Relaxed crystal structures

Bi2CdFeO6 (R3), relaxed in r2SCAN:
{"group": "R3", "cell": {"a": 5.677, "c": 14.692}, "sites": [["Bi", "3a", 0, 0, 0], ["Bi", "3a", 0, 0, 0.4922], ["Cd", "3a", 0, 0, 0.2197], ["Fe", "3a", 0, 0, 0.7081], ["O", "9b", 0.0615, 0.389, 0.2754], ["O", "9b", 0.0686, 0.7296, 0.767]]}

Bi2FeAlO6 (R3), relaxed in PBE:
{"group": "R3", "cell": {"a": 5.539, "c": 13.872}, "sites": [["Bi", "3a", 0, 0, 0], ["Bi", "3a", 0, 0, 0.5053], ["Al", "3a", 0, 0, 0.2221], ["Fe", "3a", 0, 0, 0.7299], ["O", "9b", 0.1051, 0.3371, 0.2887], ["O", "9b", 0.1188, 0.7629, 0.7939]]}

Fe2GaIrO6 (R3), relaxed in r2SCAN:
{"group": "R3", "cell": {"a": 5.062, "c": 13.767}, "sites": [["Fe", "3a", 0, 0, 0.145], ["Fe", "3a", 0, 0, 0.6513], ["Ir", "3a", 0, 0, 0.3479], ["Ga", "3a", 0, 0, 0.8568], ["O", "9b", 0.3165, 0.005, 0.2533], ["O", "9b", 0.6979, 0.9995, 0.7565]]}

Mg2FeOsO6 (R3), relaxed in r2SCAN:
{"group": "R3", "cell": {"a": 5.112, "c": 13.858}, "sites": [["Mg", "3a", 0, 0, 0.358], ["Mg", "3a", 0, 0, 0.646], ["Fe", "3a", 0, 0, 0.15], ["Os", "3a", 0, 0, 0.851], ["O", "9b", 0.3207, 0.0232, 0.2537], ["O", "9b", 0.6974, 0.9973, 0.7596]]}

LiFeCrOsO6 (R3), relaxed in r2SCAN:
{"group": "R3", "cell": {"a": 5.031, "c": 13.766}, "sites": [["Li", "3a", 0, 0, 0.37], ["Cr", "3a", 0, 0, 0.6602], ["Fe", "3a", 0, 0, 0.1573], ["Os", "3a", 0, 0, 0.8557], ["O", "9b", 0.3264, -0.0023, 0.2557], ["O", "9b", 0.6953, -0.0141, 0.7594]]}

MgMnFeOsO6 (R3), relaxed in r2SCAN:
{"group": "R3", "cell": {"a": 5.107, "c": 13.941}, "sites": [["Mg", "3a", 0, 0, 0.358], ["Mn", "3a", 0, 0, 0.6469], ["Fe", "3a", 0, 0, 0.15], ["Os", "3a", 0, 0, 0.8506], ["O", "9b", 0.3207, 0.0169, 0.2542], ["O", "9b", 0.697, 0.9963, 0.7581]]}

SrPbFeOsO6 (P1), relaxed in r2SCAN:
{"group": "P1", "cell": {"a": 5.517, "b": 5.518, "c": 5.604, "alpha": 60.64, "beta": 60.57, "gamma": 89.92}, "sites": [["Sr", "1a", 0, 0, 0], ["Pb", "1a", 0.5054, 0.5055, 0.9984], ["Fe", "1a", 0.7507, 0.2507, 0.4994], ["Os", "1a", 0.2501, 0.7497, 0.4996], ["O", "1a", 0.0466, 0.0409, 0.4829], ["O", "1a", 0.4514, 0.4566, 0.517], ["O", "1a", 0.5034, 0.9803, 0.0132], ["O", "1a", 0.5329, 0.959, 0.5013], ["O", "1a", 0.9669, 0.5399, 0.4977], ["O", "1a", 0.9938, 0.5159, 0.9862]]}

Pb2FeOsO6 (I4mm), relaxed in PBE:
{"group": "I4mm", "cell": {"a": 5.534, "c": 8.817}, "sites": [["Pb", "4b", 0, 0.5, 0], ["Fe", "2a", 0, 0, 0.2499], ["Os", "2a", 0, 0, 0.7027], ["O", "2a", 0, 0, 0.4617], ["O", "2a", 0, 0, 0.913], ["O", "8c", 0.2494, 0.2494, 0.1815]]}

KBiFeOsO6 (R3), relaxed in r2SCAN:
{"group": "R3", "cell": {"a": 5.594, "c": 13.9}, "sites": [["K", "3a", 0, 0, 0.014], ["Bi", "3a", 0, 0, 0.5474], ["Os", "3a", 0, 0, 0.2535], ["Fe", "3a", 0, 0, 0.7733], ["O", "9b", 0.1446, 0.3432, 0.3282], ["O", "9b", 0.12, 0.7806, 0.8403]]}
